Relaxed crystal structures

Cs2Li4IrO6 (P-3m1), relaxed in r2SCAN:
{"group": "P-3m1", "cell": {"a": 5.953, "c": 5.598}, "sites": [["Ir", "1a", 0, 0, 0], ["Li", "1b", 0, 0, 0.5], ["Li", "3e", 0.5, 0, 0], ["Cs", "2d", "1/3", "2/3", 0.5794], ["O", "6i", 0.1558, 0.8442, 0.194]]}

Cs3Cr4O12 (R3), relaxed in r2SCAN:
{"group": "R3", "cell": {"a": 16.845, "c": 4.603}, "sites": [["Cr", "3a", 0, 0, 0], ["Cr", "9b", 0.1619, 0.0884, 0.4793], ["Cs", "9b", 0.1363, 0.2784, 0.7992], ["O", "9b", 0.0975, 0.0044, 0.2436], ["O", "9b", 0.0977, 0.0898, 0.754], ["O", "9b", 0.209, 0.1878, 0.3259], ["O", "9b", 0.2416, 0.0698, 0.6002]]}

Cs2AgAs2O7 (Imm2), relaxed in r2SCAN:
{"group": "Imm2", "cell": {"a": 14.603, "b": 5.65, "c": 7.513}, "sites": [["Ag", "2a", 0, 0, 0], ["As", "4c", 0.6053, 0, 0.6227], ["Cs", "4c", 0.2826, 0, 0.1609], ["O", "2b", 0, 0.5, 0.2423], ["O", "4c", 0.6879, 0, 0.7718], ["O", "8e", 0.106, 0.2574, -0.0091]]}

Cs2AgV2O7 (Imm2), relaxed in r2SCAN:
{"group": "Imm2", "cell": {"a": 14.32, "b": 5.689, "c": 7.424}, "sites": [["Ag", "2a", 0, 0, 0], ["V", "4c", 0.6052, 0, 0.6401], ["Cs", "4c", 0.2842, 0, 0.1701], ["O", "2b", 0, 0.5, 0.2736], ["O", "4c", 0.6989, 0, 0.769], ["O", "8e", 0.1067, 0.254, 0.007]]}

Cs2CuAs2O7 (Imm2), relaxed in r2SCAN:
{"group": "Imm2", "cell": {"a": 14.346, "b": 5.401, "c": 7.497}, "sites": [["Cu", "2a", 0, 0, 0], ["As", "4c", 0.6034, 0, 0.6213], ["Cs", "4c", 0.2905, 0, 0.1538], ["O", "2b", 0, 0.5, 0.2533], ["O", "4c", 0.6928, 0, 0.7591], ["O", "8e", 0.0987, 0.2441, -0.0077]]}

Cs2LiMnO4 (Cmc21), relaxed in r2SCAN:
{"group": "Cmc2_1", "cell": {"a": 5.984, "b": 12.115, "c": 8.176}, "sites": [["Cs", "4a", 0, 0.8935, 0.15], ["Cs", "4a", 0, 0.5711, 0.2903], ["Mn", "4a", 0, 0.1986, 0.0903], ["Li", "4a", 0, 0.2922, 0.3714], ["O", "4a", 0, 0.3354, 0.1382], ["O", "4a", 0, 0.1387, 0.278], ["O", "8b", 0.2335, 0.1639, -0.0131]]}

Cs2AgAs2O7 (Cm), relaxed in r2SCAN:
{"group": "Cm", "cell": {"a": 11.173, "b": 5.626, "c": 8.815, "beta": 121.21}, "sites": [["Ag", "2a", 0, 0, 0], ["As", "2a", 0.6139, 0, 0.8973], ["As", "2a", 0.6202, 0, 0.2519], ["Cs", "2a", 0.2081, 0, 0.6858], ["Cs", "2a", 0.3738, 0, 0.3931], ["O", "2a", 0.7097, 0, 0.1323], ["O", "2a", 0.7278, 0, 0.8315], ["O", "2a", 0.749, 0, 0.4605], ["O", "4b", 1.009, 0.2582, 0.8269], ["O", "4b", 0.0182, 0.2554, 0.1922]]}

Cs2AgAs2O7 (Cm), relaxed in r2SCAN:
{"group": "Cm", "cell": {"a": 12.73, "b": 5.618, "c": 7.195, "beta": 67.22}, "sites": [["Ag", "2a", 0, 0, 0], ["As", "2a", 0.5295, 0, 0.2307], ["As", "2a", 0.4915, 0, 0.7239], ["Cs", "2a", 0.8036, 0, 0.6543], ["Cs", "2a", 0.2117, 0, 0.2723], ["O", "2a", 0.5543, 0, 0.4565], ["O", "2a", 0.6623, 0, 0.069], ["O", "2a", 0.3513, 0, 0.8109], ["O", "4b", 0.9492, 0.2569, 0.2393], ["O", "4b", 0.0554, 0.2525, 0.7634]]}
